Relaxed point defects in LiTlZn4Mg2S8 (Pmn21)

Each is one defect in a periodic cell, named by the atoms that it adds and removes. Nearby atoms may have rearranged, and its site needn't be the most stable one. Unless it was free, the lattice is the bulk crystal's, which may come from another functional.

Li in place of one S atom (Li5Mg8S31Tl4Zn16, charge +1), loosely relaxed in r2SCAN+rVV10:
64
Lattice="-7.7701 0 6.3808 -7.7701 0 -6.3808 0 -13.582 0" pbc="T T T"
Li -7.77 -12.356 -6.274
S -9.727 -9.111 -4.155
S -5.814 -9.112 -4.155
S -9.721 -2.283 -4.007
S -5.83 -2.275 -4.001
S -7.769 -12.438 -3.934
S -7.769 -5.605 -3.934
Zn -9.642 -11.289 -3.301
Zn -5.896 -11.289 -3.299
Mg -7.77 -7.969 -3.333
Zn -9.7 -4.422 -3.279
Zn -5.84 -4.418 -3.278
Tl -7.783 -1.15 -2.301
S -13.752 -11.177 -0.956
S -1.788 -11.18 -0.96
S -9.645 -11.228 -0.943
S -5.897 -11.229 -0.94
S -7.769 -8.059 -0.881
S -13.592 -4.4 -0.875
S -9.67 -4.427 -0.86
S -5.871 -4.421 -0.856
S -1.949 -4.404 -0.876
S -11.826 -1.153 -0.893
S -3.708 -1.15 -0.901
S -11.649 -7.94 -0.827
S -3.89 -7.942 -0.828
Li -7.771 -12.403 -0.135
Zn -9.736 -9.08 -0.087
Zn -5.803 -9.08 -0.086
Zn -13.613 -9.019 -0.1
Zn -1.927 -9.023 -0.101
Mg -7.769 -5.814 -0.137
Tl -11.713 -12.303 -0.015
Tl -3.827 -12.305 -0.016
Mg -11.666 -5.641 -0.049
Mg -3.877 -5.643 -0.049
Zn -10.273 -2.42 0.027
Zn -5.242 -2.425 0.044
Zn -13.674 -2.267 0.11
Zn -1.867 -2.269 0.104
Li -7.763 -3.326 1.172
S -7.77 -12.232 2.243
S -9.71 -9.039 2.243
S -5.831 -9.041 2.243
S -9.699 -2.312 2.237
S -5.837 -2.311 2.246
S -7.771 -5.536 2.338
S -11.666 -5.568 2.405
S -3.876 -5.57 2.404
S -11.645 -12.377 2.498
S -3.896 -12.377 2.497
Zn -9.737 -11.196 3.097
Zn -5.803 -11.198 3.1
Mg -11.678 -7.922 3.108
Mg -7.77 -7.894 3.12
Mg -3.864 -7.922 3.109
Li -11.679 -1.137 3.063
Li -3.859 -1.136 3.072
Zn -9.757 -4.5 3.191
Zn -5.783 -4.501 3.192
Tl -7.772 -0.869 3.32
S -7.771 -7.878 5.558
S -7.771 -1.081 5.762
Mg -7.77 -5.577 6.379

Li in place of one S atom (Li5Mg8S31Tl4Zn16, charge +3), loosely relaxed in r2SCAN+rVV10:
64
Lattice="-7.7701 0 6.3808 -7.7701 0 -6.3808 0 -13.582 0" pbc="T T T"
Li -7.775 -12.418 -6.351
S -9.772 -9.139 -4.072
S -5.764 -9.137 -4.072
Mg -7.768 -7.87 -4.112
S -9.846 -2.319 -4.11
S -5.696 -2.319 -4.113
S -7.772 -12.328 -3.951
S -7.77 -5.512 -4.007
Zn -9.724 -4.472 -3.258
Zn -5.814 -4.473 -3.263
Tl -7.771 -1.201 -3.262
Zn -9.69 -11.29 -3.186
Zn -5.855 -11.288 -3.19
S -13.705 -11.2 -0.875
S -1.844 -11.203 -0.878
S -9.725 -4.453 -0.935
S -5.812 -4.454 -0.94
S -13.558 -4.386 -0.895
S -1.98 -4.384 -0.893
S -11.726 -1.172 -0.914
S -3.812 -1.173 -0.913
S -9.581 -11.171 -0.817
S -5.972 -11.163 -0.817
S -11.769 -7.858 -0.812
S -3.768 -7.857 -0.811
S -7.769 -1.319 -0.717
Zn -9.868 -2.259 -0.181
Zn -5.67 -2.261 -0.183
Li -7.773 -12.68 -0.056
Tl -11.713 -12.457 0.038
Tl -3.841 -12.451 0.038
Zn -13.609 -9.074 -0.036
Zn -1.928 -9.079 -0.035
Mg -11.641 -5.536 0.008
Mg -3.897 -5.535 0.007
Zn -13.623 -2.246 -0.038
Zn -1.913 -2.244 -0.034
Zn -10.326 -9.253 0.102
Zn -5.214 -9.249 0.105
Mg -7.767 -4.305 0.435
Li -7.765 -10.292 0.979
S -9.76 -2.401 2.175
S -5.785 -2.4 2.173
S -9.65 -9.107 2.283
S -5.888 -9.105 2.288
S -7.771 -12.324 2.361
S -11.65 -5.596 2.423
S -3.887 -5.597 2.422
S -7.769 -5.577 2.477
S -11.662 -12.385 2.558
S -3.883 -12.385 2.559
Mg -11.64 -7.895 3.133
Mg -3.895 -7.896 3.133
Li -11.589 -1.137 3.077
Li -3.953 -1.137 3.076
Zn -9.723 -11.316 3.205
Zn -5.82 -11.316 3.21
Zn -9.742 -4.503 3.196
Zn -5.795 -4.503 3.194
Tl -7.772 -1.214 3.177
Mg -7.77 -7.837 3.25
S -7.77 -7.88 5.735
S -7.768 -1.108 5.678
Mg -7.769 -5.437 6.315

Li in place of one S atom (Li5Mg8S31Tl4Zn16, charge -1), relaxed in r2SCAN+rVV10:
64
Lattice="-7.7701 0 6.3808 -7.7701 0 -6.3808 0 -13.582 0" pbc="T T T"
Li -7.751 -12.401 -6.17
S -9.706 -9.183 -4.097
S -5.821 -9.207 -4.102
S -7.768 -5.722 -4.037
S -9.773 -2.434 -3.914
S -5.832 -2.427 -3.892
S -7.756 -12.495 -3.815
Zn -9.737 -4.605 -3.359
Mg -7.756 -8.009 -3.269
Zn -5.808 -4.594 -3.329
Zn -9.613 -11.359 -3.213
Zn -5.884 -11.382 -3.217
Tl -7.807 -1.368 -2.323
S -9.716 -4.681 -1.007
S -5.812 -4.63 -0.964
S -13.716 -11.279 -0.93
S -1.791 -11.276 -0.931
S -11.741 -8.007 -0.859
S -3.77 -8.011 -0.855
S -13.585 -4.431 -0.915
S -1.941 -4.427 -0.926
S -11.851 -1.262 -0.939
S -3.695 -1.274 -0.914
S -9.618 -11.257 -0.848
S -5.887 -11.259 -0.847
S -7.752 -8.044 -0.791
Li -7.75 -12.732 -0.239
Zn -13.631 -9.155 -0.053
Zn -9.846 -9.042 -0.148
Zn -5.663 -9.043 -0.139
Mg -11.712 -5.694 -0.063
Mg -3.818 -5.691 -0.086
Zn -10.336 -2.699 -0.099
Tl -11.696 -12.503 0.021
Tl -3.808 -12.5 0.023
Zn -1.874 -9.15 -0.047
Mg -7.762 -5.681 0.014
Zn -5.226 -2.657 0.01
Zn -13.718 -2.303 0.205
Zn -1.792 -2.298 0.194
Li -7.754 -10.275 0.889
S -10.072 -2.578 2.047
S -7.736 -12.225 2.128
S -5.679 -2.447 2.131
S -9.661 -9.147 2.221
S -5.852 -9.135 2.224
S -3.91 -5.74 2.342
S -11.673 -5.789 2.367
S -7.77 -5.637 2.434
S -11.643 -12.448 2.55
S -3.851 -12.429 2.55
Li -3.912 -1.234 3.048
Zn -9.641 -11.381 3.107
Zn -5.848 -11.369 3.114
Mg -11.642 -8.063 3.085
Mg -3.885 -8.017 3.078
Zn -9.778 -4.552 3.092
Zn -5.786 -4.488 3.101
Li -11.686 -1.248 3.066
Mg -7.76 -7.926 3.158
Tl -7.944 -1.248 3.366
S -7.755 -7.981 5.587
S -7.751 -1.061 6.16
Mg -7.765 -5.609 6.285

Li in place of one S atom (Li5Mg8S31Tl4Zn16, charge +2, atomic moments summing to 0.6 μB), loosely relaxed in r2SCAN+rVV10:
64
Lattice="-7.7701 0 6.3808 -7.7701 0 -6.3808 0 -13.582 0" pbc="T T T"
Mg -7.769 -5.595 -6.374
Li -7.769 -12.371 -6.33
S -9.733 -9.089 -4.146
S -5.807 -9.09 -4.145
S -9.814 -2.332 -4.065
S -5.736 -2.325 -4.063
S -7.769 -12.295 -3.966
S -7.769 -5.596 -3.922
Zn -9.712 -11.229 -3.257
Zn -5.826 -11.23 -3.256
Mg -7.77 -7.967 -3.314
Zn -9.708 -4.474 -3.255
Zn -5.831 -4.468 -3.256
Tl -7.778 -1.109 -2.928
S -13.752 -11.172 -0.941
S -9.652 -11.229 -0.925
S -5.889 -11.226 -0.924
S -1.788 -11.173 -0.943
S -7.769 -8.061 -0.87
S -13.586 -4.434 -0.874
S -9.661 -4.411 -0.854
S -5.877 -4.409 -0.855
S -1.952 -4.435 -0.873
S -11.804 -1.14 -0.887
S -3.733 -1.139 -0.89
S -11.645 -7.951 -0.821
S -3.894 -7.951 -0.821
Li -7.769 -12.296 -0.075
Zn -9.733 -9.07 -0.071
Zn -5.805 -9.068 -0.069
Zn -13.61 -9.01 -0.088
Zn -1.928 -9.012 -0.09
Mg -7.768 -5.821 -0.126
Tl -11.721 -12.285 0.011
Tl -3.821 -12.285 0.009
Mg -11.651 -5.661 -0.048
Mg -3.888 -5.66 -0.048
Zn -13.659 -2.291 0.018
Zn -1.879 -2.291 0.017
Zn -10.353 -2.471 0.1
Zn -5.183 -2.47 0.101
Li -7.77 -3.36 1.225
S -7.77 -12.217 2.283
S -9.71 -9.043 2.253
S -5.832 -9.044 2.255
S -7.769 -5.553 2.343
S -9.702 -2.328 2.276
S -5.84 -2.326 2.275
S -11.658 -5.571 2.405
S -3.883 -5.573 2.405
S -11.643 -12.38 2.519
S -3.896 -12.38 2.519
Zn -9.742 -11.182 3.12
Zn -5.797 -11.184 3.122
Mg -11.666 -7.919 3.122
Mg -7.77 -7.906 3.136
Mg -3.875 -7.92 3.122
Li -11.646 -1.118 3.093
Li -3.897 -1.117 3.096
Zn -9.746 -4.53 3.203
Zn -5.792 -4.528 3.202
Tl -7.773 -0.863 3.306
S -7.769 -7.887 5.569
S -7.769 -1.1 5.764

Li in place of one S atom (Li5Mg8S31Tl4Zn16, charge -2, atomic moments summing to 0.7 μB), loosely relaxed in r2SCAN+rVV10:
64
Lattice="-7.7701 0 6.3808 -7.7701 0 -6.3808 0 -13.582 0" pbc="T T T"
Li -7.706 -12.455 -6.196
S -5.832 -9.214 -4.124
S -9.705 -9.143 -4.108
S -7.759 -5.717 -4.023
S -9.796 -2.443 -3.909
S -5.841 -2.428 -3.887
S -7.737 -12.493 -3.842
Mg -7.744 -8.011 -3.264
Zn -9.734 -4.612 -3.343
Zn -5.799 -4.587 -3.302
Zn -5.857 -11.392 -3.199
Zn -9.592 -11.334 -3.226
Tl -7.821 -1.337 -2.34
S -13.806 -11.227 -1.007
S -9.699 -4.755 -1
S -11.853 -1.431 -1.018
S -1.743 -11.276 -0.903
S -9.526 -11.158 -0.912
S -11.746 -7.999 -0.858
S -3.752 -8.008 -0.873
S -5.795 -4.622 -0.932
S -13.596 -4.498 -0.902
S -1.935 -4.445 -0.92
S -3.695 -1.304 -0.86
S -5.885 -11.217 -0.831
S -7.72 -7.992 -0.799
Li -7.77 -12.697 -0.265
Zn -9.833 -9.019 -0.169
Zn -13.653 -9.168 -0.085
Zn -5.651 -9.01 -0.135
Mg -3.804 -5.704 -0.084
Zn -10.347 -2.772 -0.107
Tl -11.689 -12.543 0.047
Tl -3.801 -12.47 -0.03
Zn -1.854 -9.15 -0.048
Mg -11.713 -5.713 -0.038
Mg -7.734 -5.679 0.033
Zn -5.247 -2.649 0.083
Zn -13.662 -2.336 0.191
Zn -1.77 -2.309 0.21
Li -7.753 -10.274 0.793
S -7.729 -12.169 2.074
S -10.085 -2.636 2.052
S -9.655 -9.127 2.209
S -5.833 -9.088 2.21
S -5.838 -2.4 2.181
S -3.922 -5.716 2.341
S -11.688 -5.815 2.389
S -7.763 -5.649 2.444
S -3.84 -12.413 2.517
S -11.623 -12.468 2.756
Li -3.971 -1.244 3.019
Zn -9.631 -11.375 3.116
Zn -5.843 -11.34 3.088
Mg -11.648 -8.1 3.071
Mg -3.881 -7.995 3.09
Zn -9.772 -4.59 3.104
Zn -5.802 -4.46 3.125
Li -11.674 -1.271 3.103
Mg -7.756 -7.941 3.156
Tl -8.108 -1.116 3.378
S -7.768 -7.953 5.579
S -7.714 -1.12 6.136
Mg -7.775 -5.621 6.304

Li in place of one Tl atom (Li5Mg8S32Tl3Zn16, charge -2), relaxed in r2SCAN+rVV10:
64
Lattice="-7.7701 0 6.3808 -7.7701 0 -6.3808 0 -13.582 0" pbc="T T T"
Li -7.767 -12.461 -6.292
S -9.713 -9.123 -4.051
S -5.825 -9.122 -4.05
S -9.68 -2.307 -4.021
S -5.851 -2.307 -4.022
S -7.769 -12.456 -3.944
S -7.767 -5.642 -3.946
Zn -9.613 -11.348 -3.236
Zn -5.926 -11.347 -3.235
Mg -7.769 -7.948 -3.211
Zn -9.688 -4.416 -3.243
Zn -5.843 -4.417 -3.248
Li -11.561 -1.173 -3.221
Li -7.766 -1.167 -3.156
Li -3.972 -1.171 -3.221
S -13.698 -11.223 -0.862
S -9.625 -11.212 -0.868
S -5.917 -11.207 -0.867
S -1.842 -11.226 -0.863
S -13.598 -4.459 -0.878
S -9.721 -4.478 -0.878
S -5.812 -4.478 -0.882
S -1.933 -4.459 -0.878
S -11.661 -7.955 -0.75
S -7.769 -7.959 -0.752
S -11.666 -1.277 -0.804
S -3.865 -1.276 -0.803
S -3.875 -7.954 -0.749
S -7.764 -1.171 -0.747
Zn -9.625 -2.26 -0.058
Zn -5.903 -2.263 -0.059
Tl -11.644 -12.473 0.001
Li -7.77 -12.514 -0.047
Tl -3.898 -12.474 0.002
Zn -13.598 -9.072 -0.004
Zn -9.719 -9.07 -0.017
Zn -5.817 -9.066 -0.014
Zn -1.938 -9.075 -0.004
Mg -15.536 -5.609 0.002
Mg -11.657 -5.612 -0.01
Mg -7.766 -5.606 -0.039
Mg -3.875 -5.611 -0.011
Zn -13.606 -2.295 0.102
Zn -1.924 -2.295 0.103
S -9.709 -9.1 2.328
S -5.829 -9.098 2.331
S -5.706 -2.35 2.294
S -9.83 -2.349 2.294
S -7.768 -12.324 2.373
S -11.66 -5.623 2.434
S -7.768 -5.597 2.42
S -3.873 -5.621 2.434
S -11.653 -12.391 2.551
S -3.886 -12.392 2.551
Zn -9.703 -11.288 3.184
Zn -5.833 -11.287 3.184
Mg -11.664 -7.942 3.18
Mg -7.77 -7.916 3.171
Mg -3.873 -7.94 3.179
Zn -9.728 -4.488 3.163
Zn -5.807 -4.49 3.163
Tl -7.769 -1.185 3.184
S -7.769 -7.954 5.621
S -7.766 -1.176 5.701

Li in place of one Tl atom (Li5Mg8S32Tl3Zn16, charge -1, atomic moments summing to 0.7 μB), loosely relaxed in r2SCAN+rVV10:
64
Lattice="-7.7701 0 6.3808 -7.7701 0 -6.3808 0 -13.582 0" pbc="T T T"
Li -7.772 -12.457 -6.28
S -9.714 -9.12 -4.054
S -5.825 -9.124 -4.052
S -9.583 -2.342 -4.052
S -5.927 -2.347 -4.054
S -7.763 -5.649 -3.953
S -7.77 -12.428 -3.917
Zn -9.632 -11.322 -3.226
Zn -5.909 -11.327 -3.221
Mg -7.768 -7.963 -3.205
Mg -3.895 -7.945 -3.199
Zn -9.681 -4.465 -3.237
Zn -5.839 -4.471 -3.235
Li -11.522 -1.172 -3.224
Li -4.011 -1.171 -3.211
Li -7.766 -1.083 -3.109
S -13.709 -11.229 -0.856
S -9.62 -11.21 -0.865
S -5.916 -11.206 -0.861
S -1.832 -11.229 -0.859
S -13.602 -4.463 -0.884
S -9.719 -4.473 -0.882
S -5.815 -4.471 -0.881
S -1.933 -4.461 -0.884
S -11.661 -7.961 -0.752
S -7.768 -7.966 -0.751
S -3.876 -7.96 -0.751
S -11.671 -1.269 -0.787
S -3.867 -1.261 -0.789
S -7.762 -1.16 -0.708
Zn -9.64 -2.271 -0.062
Zn -5.892 -2.27 -0.051
Li -7.767 -12.491 -0.04
Tl -11.645 -12.438 0.007
Tl -3.893 -12.437 0.009
Zn -13.599 -9.072 -0.005
Zn -9.719 -9.066 -0.01
Zn -5.817 -9.062 -0.007
Zn -1.938 -9.072 -0.007
Mg -11.659 -5.624 -0.024
Mg -7.766 -5.618 -0.04
Mg -3.876 -5.623 -0.023
Zn -13.626 -2.304 0.047
Zn -1.928 -2.303 0.051
S -9.714 -9.107 2.332
S -5.824 -9.104 2.335
S -9.842 -2.345 2.289
S -5.693 -2.343 2.298
S -7.769 -12.317 2.379
S -11.657 -5.614 2.426
S -7.765 -5.599 2.416
S -3.869 -5.608 2.426
S -11.661 -12.405 2.554
S -3.879 -12.404 2.556
Zn -9.715 -11.287 3.189
Zn -5.826 -11.286 3.191
Mg -7.769 -7.927 3.169
Mg -3.872 -7.939 3.18
Zn -9.714 -4.492 3.155
Zn -5.814 -4.492 3.156
Tl -7.77 -1.164 3.169
S -7.768 -7.965 5.617
S -7.773 -1.162 5.698
Mg -7.768 -5.628 6.367

Mg in place of one S atom (Li4Mg9S31Tl4Zn16, charge +2), loosely relaxed in r2SCAN+rVV10:
64
Lattice="-7.7701 0 6.3808 -7.7701 0 -6.3808 0 -13.582 0" pbc="T T T"
Mg -7.769 -5.579 -6.37
Li -7.769 -12.328 -6.237
S -9.738 -9.134 -4.169
S -5.801 -9.135 -4.168
S -9.727 -2.284 -3.983
S -5.829 -2.274 -3.977
S -7.769 -12.46 -3.901
S -7.769 -5.621 -3.91
Mg -7.769 -8.013 -3.373
Zn -9.649 -11.302 -3.292
Zn -5.89 -11.303 -3.29
Zn -9.681 -4.425 -3.286
Zn -5.86 -4.418 -3.286
Tl -7.785 -1.146 -2.287
S -13.767 -11.169 -0.968
S -1.771 -11.168 -0.971
S -9.655 -11.252 -0.938
S -5.888 -11.25 -0.936
S -7.767 -8.169 -0.929
S -13.583 -4.396 -0.857
S -1.957 -4.4 -0.859
S -11.899 -1.126 -0.919
S -3.638 -1.126 -0.931
S -11.639 -7.93 -0.826
S -3.898 -7.93 -0.826
S -9.609 -4.393 -0.799
S -5.929 -4.387 -0.797
Mg -7.768 -5.978 -0.174
Li -7.77 -12.418 -0.144
Zn -9.755 -9.108 -0.089
Zn -5.78 -9.108 -0.085
Zn -13.608 -9.014 -0.108
Zn -1.929 -9.014 -0.108
Tl -11.734 -12.268 -0.009
Tl -3.804 -12.272 -0.014
Mg -11.658 -5.646 -0.023
Mg -3.883 -5.647 -0.023
Zn -10.4 -2.39 0.032
Zn -5.122 -2.392 0.043
Zn -13.686 -2.271 0.134
Zn -1.856 -2.272 0.128
Mg -7.766 -3.369 0.933
S -7.77 -12.2 2.228
S -9.713 -9.021 2.235
S -5.827 -9.024 2.239
S -9.635 -2.316 2.197
S -5.905 -2.313 2.201
S -7.769 -5.517 2.307
S -11.678 -5.558 2.43
S -3.866 -5.56 2.43
S -11.637 -12.383 2.493
S -3.901 -12.384 2.493
Li -11.674 -1.13 3.044
Zn -9.75 -11.172 3.091
Zn -5.788 -11.176 3.093
Mg -11.688 -7.928 3.113
Mg -7.77 -7.911 3.128
Mg -3.853 -7.929 3.114
Li -3.87 -1.13 3.055
Zn -9.779 -4.505 3.219
Zn -5.758 -4.499 3.221
Tl -7.776 -0.746 3.399
S -7.768 -7.866 5.558
S -7.771 -1.067 5.808

Mg in place of one S atom (Li4Mg9S31Tl4Zn16, charge +4), loosely relaxed in r2SCAN+rVV10:
64
Lattice="-7.7701 0 6.3808 -7.7701 0 -6.3808 0 -13.582 0" pbc="T T T"
Li -7.771 -12.406 -6.319
Mg -7.767 -7.844 -4.182
S -9.773 -9.122 -4.053
S -5.762 -9.118 -4.053
S -9.86 -2.306 -4.132
S -5.686 -2.303 -4.139
S -7.772 -5.491 -3.991
S -7.771 -12.343 -3.919
Zn -9.748 -4.457 -3.298
Zn -5.794 -4.453 -3.301
Tl -7.775 -1.252 -3.266
Zn -9.65 -11.263 -3.174
Zn -5.889 -11.262 -3.185
S -9.783 -4.459 -0.971
S -5.76 -4.457 -0.973
S -13.589 -4.357 -0.943
S -1.954 -4.357 -0.939
S -11.666 -1.195 -0.876
S -3.876 -1.196 -0.873
S -13.688 -11.204 -0.842
S -1.856 -11.205 -0.842
S -9.556 -11.119 -0.768
S -5.986 -11.115 -0.774
S -11.829 -7.833 -0.842
S -3.706 -7.834 -0.839
S -7.773 -1.357 -0.733
Li -7.754 -12.775 -0.114
Zn -9.794 -2.303 -0.093
Zn -5.752 -2.301 -0.093
Zn -13.621 -2.223 -0.062
Zn -1.921 -2.224 -0.055
Zn -13.62 -9.082 -0.016
Zn -1.913 -9.083 -0.014
Mg -11.706 -5.513 -0.02
Mg -3.839 -5.512 -0.02
Tl -11.727 -12.513 0.093
Tl -3.815 -12.513 0.092
Zn -10.414 -9.215 0.086
Zn -5.122 -9.217 0.091
Mg -7.771 -4.944 0.129
Mg -7.769 -10.343 0.967
S -9.859 -2.319 2.234
S -5.692 -2.313 2.234
S -9.599 -9.103 2.253
S -5.936 -9.102 2.26
S -7.769 -12.318 2.369
S -11.642 -5.591 2.385
S -3.901 -5.59 2.386
S -7.77 -5.529 2.432
S -11.682 -12.344 2.602
S -3.855 -12.342 2.604
Mg -11.638 -7.872 3.114
Mg -3.897 -7.871 3.111
Zn -9.758 -4.45 3.141
Zn -5.784 -4.445 3.138
Li -11.658 -1.079 3.146
Li -3.886 -1.078 3.145
Tl -7.773 -1.353 3.19
Zn -9.73 -11.342 3.259
Zn -5.808 -11.344 3.26
Mg -7.767 -7.755 3.299
S -7.772 -1.077 5.671
S -7.767 -7.862 5.767
Mg -7.771 -5.391 6.334

Mg in place of one S atom (Li4Mg9S31Tl4Zn16, charge +3, atomic moments summing to 0.6 μB), loosely relaxed in r2SCAN+rVV10:
64
Lattice="-7.7701 0 6.3808 -7.7701 0 -6.3808 0 -13.582 0" pbc="T T T"
Mg -7.768 -5.593 -6.352
Li -7.77 -12.338 -6.308
S -9.748 -9.106 -4.163
S -5.792 -9.106 -4.161
S -7.77 -12.282 -3.952
S -9.814 -2.33 -4.039
S -5.738 -2.323 -4.038
S -7.769 -5.612 -3.89
Mg -7.77 -8.01 -3.357
Zn -9.728 -11.235 -3.255
Zn -5.811 -11.236 -3.254
Zn -9.683 -4.467 -3.243
Zn -5.858 -4.46 -3.243
Tl -7.779 -1.073 -2.921
S -13.765 -11.161 -0.957
S -1.776 -11.162 -0.96
S -9.662 -11.254 -0.928
S -5.878 -11.253 -0.926
S -7.768 -8.186 -0.921
S -13.578 -4.426 -0.85
S -1.96 -4.427 -0.85
S -11.872 -1.115 -0.913
S -3.665 -1.116 -0.917
S -11.634 -7.937 -0.819
S -3.905 -7.937 -0.819
S -9.596 -4.37 -0.784
S -5.942 -4.367 -0.784
Mg -7.767 -5.996 -0.166
Li -7.769 -12.33 -0.106
Zn -9.756 -9.105 -0.074
Zn -5.781 -9.105 -0.072
Zn -13.605 -9.004 -0.1
Zn -1.933 -9.005 -0.101
Tl -11.748 -12.255 0.008
Tl -3.794 -12.257 0.005
Mg -11.645 -5.661 -0.015
Mg -3.893 -5.661 -0.016
Zn -13.673 -2.289 0.046
Zn -1.866 -2.289 0.044
Zn -10.462 -2.43 0.099
Zn -5.071 -2.428 0.105
Mg -7.768 -3.427 1.012
S -9.716 -9.03 2.245
S -5.826 -9.033 2.246
S -9.635 -2.333 2.232
S -5.905 -2.33 2.235
S -7.77 -12.189 2.255
S -7.77 -5.549 2.322
S -11.677 -5.555 2.436
S -3.865 -5.558 2.436
S -11.637 -12.39 2.504
S -3.902 -12.39 2.502
Zn -9.757 -11.17 3.108
Zn -5.783 -11.172 3.11
Mg -11.674 -7.92 3.126
Mg -7.77 -7.94 3.149
Mg -3.867 -7.922 3.126
Li -11.636 -1.116 3.073
Li -3.907 -1.115 3.078
Zn -9.773 -4.54 3.238
Zn -5.765 -4.538 3.239
Tl -7.774 -0.747 3.392
S -7.769 -7.873 5.574
S -7.769 -1.082 5.805

Mg in place of one S atom (Li4Mg9S31Tl4Zn16, charge +1, atomic moments summing to 0.7 μB), loosely relaxed in r2SCAN+rVV10:
64
Lattice="-7.7701 0 6.3808 -7.7701 0 -6.3808 0 -13.582 0" pbc="T T T"
Li -7.769 -12.281 -6.182
S -9.728 -9.13 -4.176
S -5.811 -9.133 -4.175
S -7.768 -5.621 -3.954
S -9.769 -2.303 -3.92
S -5.783 -2.293 -3.911
S -7.768 -12.445 -3.843
Mg -7.769 -7.998 -3.376
Zn -9.658 -11.294 -3.284
Zn -5.877 -11.297 -3.283
Zn -9.683 -4.452 -3.276
Zn -5.856 -4.443 -3.271
Tl -7.783 -1.183 -2.266
S -13.77 -11.169 -0.981
S -1.768 -11.169 -0.985
S -9.683 -11.24 -0.941
S -5.855 -11.24 -0.939
S -7.767 -8.167 -0.929
S -13.573 -4.381 -0.875
S -1.966 -4.384 -0.878
S -11.941 -1.138 -0.944
S -3.595 -1.141 -0.948
S -11.643 -7.938 -0.829
S -3.895 -7.938 -0.828
S -9.614 -4.46 -0.832
S -5.924 -4.445 -0.824
Li -7.769 -12.365 -0.168
Zn -9.756 -9.109 -0.073
Zn -5.779 -9.109 -0.071
Zn -13.609 -9.026 -0.119
Zn -1.928 -9.027 -0.12
Mg -7.765 -5.982 -0.137
Tl -11.748 -12.308 -0.017
Tl -3.79 -12.311 -0.02
Mg -11.672 -5.658 -0.029
Mg -3.868 -5.657 -0.03
Zn -10.494 -2.482 -0.012
Zn -5.03 -2.477 0.021
Zn -13.71 -2.265 0.198
Zn -1.826 -2.266 0.191
Mg -7.769 -3.315 0.925
S -7.766 -12.056 2.141
S -9.71 -2.369 2.093
S -5.848 -2.353 2.112
S -9.722 -8.981 2.242
S -5.818 -8.984 2.244
S -7.77 -5.5 2.313
S -11.694 -5.591 2.421
S -3.852 -5.589 2.419
S -11.628 -12.363 2.489
S -3.906 -12.363 2.488
Li -11.616 -1.123 3.027
Li -3.928 -1.122 3.034
Zn -9.7 -11.164 3.054
Zn -5.834 -11.168 3.059
Mg -11.703 -7.934 3.117
Mg -7.769 -7.883 3.121
Mg -3.838 -7.933 3.116
Zn -9.812 -4.471 3.181
Zn -5.729 -4.464 3.184
Tl -7.797 -0.716 3.508
S -7.768 -7.867 5.551
S -7.767 -1.017 6.104
Mg -7.769 -5.563 6.35

Mg in place of one Li atom (Li3Mg9S32Tl4Zn16, charge +1), loosely relaxed in r2SCAN+rVV10:
64
Lattice="-7.7701 0 6.3808 -7.7701 0 -6.3808 0 -13.582 0" pbc="T T T"
S -9.709 -9.106 -4.064
S -5.839 -9.105 -4.062
S -9.825 -2.357 -4.057
S -5.72 -2.356 -4.057
S -7.773 -12.346 -3.965
S -7.771 -5.606 -3.958
Zn -9.742 -11.248 -3.198
Zn -5.805 -11.248 -3.198
Mg -7.774 -7.924 -3.198
Zn -9.718 -4.531 -3.214
Zn -5.823 -4.531 -3.216
Li -11.657 -1.134 -3.181
Li -3.885 -1.134 -3.181
Tl -7.771 -1.235 -3.149
S -13.647 -11.207 -0.865
S -9.605 -11.214 -0.875
S -5.942 -11.211 -0.875
S -1.9 -11.208 -0.866
S -13.602 -4.463 -0.877
S -9.711 -4.472 -0.882
S -5.83 -4.472 -0.884
S -1.94 -4.464 -0.874
S -11.654 -7.961 -0.764
S -7.775 -7.961 -0.756
S -3.893 -7.962 -0.765
S -11.646 -1.262 -0.8
S -3.89 -1.26 -0.8
S -7.769 -1.169 -0.627
Tl -11.575 -12.462 0.025
Tl -3.974 -12.467 0.026
Li -7.772 -12.438 0.012
Zn -9.718 -9.05 -0.015
Zn -13.593 -9.014 -0.004
Zn -5.831 -9.047 -0.015
Zn -1.954 -9.014 -0.005
Mg -11.655 -5.631 -0.024
Mg -7.77 -5.63 -0.014
Mg -3.887 -5.632 -0.024
Zn -13.569 -2.324 0.004
Zn -9.705 -2.329 -0.007
Zn -5.832 -2.327 -0.012
Zn -1.969 -2.323 0.004
S -9.718 -9.114 2.318
S -5.831 -9.113 2.319
S -9.829 -2.364 2.322
S -5.713 -2.364 2.318
S -7.773 -12.328 2.419
S -11.651 -5.618 2.422
S -7.771 -5.61 2.431
S -3.889 -5.618 2.421
S -11.659 -12.411 2.559
S -3.889 -12.411 2.558
Tl -7.772 -1.187 3.117
Zn -9.72 -11.267 3.157
Zn -5.827 -11.266 3.157
Mg -11.658 -7.941 3.171
Mg -7.774 -7.936 3.162
Mg -3.889 -7.941 3.171
Zn -9.712 -4.528 3.173
Zn -5.828 -4.528 3.171
S -7.773 -7.973 5.612
S -7.769 -1.192 5.72
Mg -7.772 -12.43 6.369
Mg -7.77 -5.635 6.362
